Relaxed surfaces of Ga3BN4 (Cm)

Miller indices refer to the conventional cell with roughly a = 11.2 Å, b = 3.1 Å, c = 5.3 Å, beta = 117.0°. A slab's termination, or an adsorbate's site, needn't be the most stable one. Unless it was free, the lattice is the bulk crystal's, which may come from another functional.

A (010) slab (7 B, 21 Ga and 28 N atoms), relaxed in r2SCAN+rVV10 with the first 24 atoms held:
56
Lattice="5.2551 0 0 0.2129 9.8953 0 0 0 23.0511" pbc="T T F"
N 1.786 0.51 10.007
Ga 1.833 2.377 10.007
N 5.152 2.837 10.007
Ga 5.353 4.768 10.007
N 1.828 5.686 10.007
B 1.813 7.273 10.007
N 0.361 7.926 10.007
Ga 0.213 9.892 10.007
N 4.349 0.738 11.526
B 4.334 2.326 11.526
N 2.882 2.978 11.526
Ga 2.734 4.944 11.526
N 4.52 5.457 11.526
Ga 4.567 7.325 11.526
N 2.631 7.785 11.526
Ga 2.832 9.716 11.526
N 1.786 0.51 13.044
Ga 1.833 2.377 13.044
N 5.152 2.837 13.044
Ga 5.353 4.768 13.044
N 1.828 5.686 13.044
B 1.813 7.273 13.044
N 0.361 7.926 13.044
Ga 0.213 9.892 13.044
N 1.912 0.48 6.715
N 1.802 5.818 7.04
Ga 0.418 9.743 7.043
Ga 0.252 4.795 7.101
N 0.393 7.913 7.069
Ga 1.756 2.233 7.16
N 5.309 2.969 7.318
B 1.612 7.197 7.435
N 4.404 0.739 8.402
Ga 2.736 4.928 8.44
Ga 2.849 9.758 8.389
B 4.44 2.398 8.496
N 2.939 2.975 8.459
N 4.488 5.493 8.48
Ga 4.501 7.351 8.476
N 2.578 7.799 8.579
N 2.578 7.799 14.472
N 4.404 0.739 14.649
B 4.44 2.398 14.555
N 2.939 2.975 14.592
Ga 2.736 4.928 14.611
N 4.488 5.493 14.571
Ga 4.501 7.351 14.575
Ga 2.849 9.758 14.662
B 1.612 7.197 15.616
N 5.309 2.969 15.733
Ga 1.756 2.233 15.891
Ga 0.252 4.795 15.95
N 1.802 5.818 16.011
N 0.393 7.913 15.982
Ga 0.418 9.743 16.008
N 1.912 0.48 16.336

A (010) slab (11 B, 33 Ga and 44 N atoms), relaxed in r2SCAN+rVV10 with the first 40 atoms held:
88
Lattice="5.2551 0 0 0.2129 9.8953 0 0 0 29.1251" pbc="T T F"
N 4.349 0.738 11.526
B 4.334 2.326 11.526
N 2.882 2.978 11.526
Ga 2.734 4.944 11.526
N 4.52 5.457 11.526
Ga 4.567 7.325 11.526
N 2.631 7.785 11.526
Ga 2.832 9.716 11.526
N 1.786 0.51 13.044
Ga 1.833 2.377 13.044
N 5.152 2.837 13.044
Ga 5.353 4.768 13.044
N 1.828 5.686 13.044
B 1.813 7.273 13.044
N 0.361 7.926 13.044
Ga 0.213 9.892 13.044
N 4.349 0.738 14.563
B 4.334 2.326 14.563
N 2.882 2.978 14.563
Ga 2.734 4.944 14.563
N 4.52 5.457 14.563
Ga 4.567 7.325 14.563
N 2.631 7.785 14.563
Ga 2.832 9.716 14.563
N 1.786 0.51 16.081
Ga 1.833 2.377 16.081
N 5.152 2.837 16.081
Ga 5.353 4.768 16.081
N 1.828 5.686 16.081
B 1.813 7.273 16.081
N 0.361 7.926 16.081
Ga 0.213 9.892 16.081
N 4.349 0.738 17.6
B 4.334 2.326 17.6
N 2.882 2.978 17.6
Ga 2.734 4.944 17.6
N 4.52 5.457 17.6
Ga 4.567 7.325 17.6
N 2.631 7.785 17.6
Ga 2.832 9.716 17.6
N 1.931 0.485 6.685
Ga 0.442 9.745 7.036
Ga 0.265 4.797 7.121
N 1.814 5.819 7.054
N 0.408 7.917 7.098
Ga 1.772 2.227 7.178
N 0.081 2.975 7.374
B 1.627 7.197 7.463
Ga 2.882 9.745 8.349
N 4.423 0.742 8.389
B 4.439 2.386 8.504
N 2.952 2.975 8.471
Ga 2.744 4.928 8.454
N 4.495 5.493 8.493
Ga 4.508 7.35 8.494
N 2.59 7.8 8.594
N 1.83 0.502 9.939
Ga 1.843 2.377 10.03
Ga 5.355 4.765 10.017
N 1.829 5.678 10.019
N 0.345 7.931 10.044
Ga 0.233 9.893 9.994
N 5.151 2.825 10.112
B 1.814 7.291 10.081
N 5.151 2.825 19.014
B 1.814 7.291 19.044
Ga 1.843 2.377 19.095
Ga 5.355 4.765 19.108
N 1.829 5.678 19.106
N 0.345 7.931 19.081
Ga 0.233 9.893 19.131
N 1.83 0.502 19.186
N 2.59 7.8 20.531
B 4.439 2.386 20.621
N 4.495 5.493 20.633
Ga 4.508 7.35 20.631
N 4.423 0.742 20.736
N 2.952 2.975 20.654
Ga 2.744 4.928 20.671
Ga 2.882 9.745 20.776
B 1.627 7.197 21.662
N 0.081 2.975 21.751
Ga 1.772 2.227 21.947
Ga 0.265 4.797 22.004
N 0.408 7.917 22.027
N 1.814 5.819 22.071
Ga 0.442 9.745 22.089
N 1.931 0.485 22.44
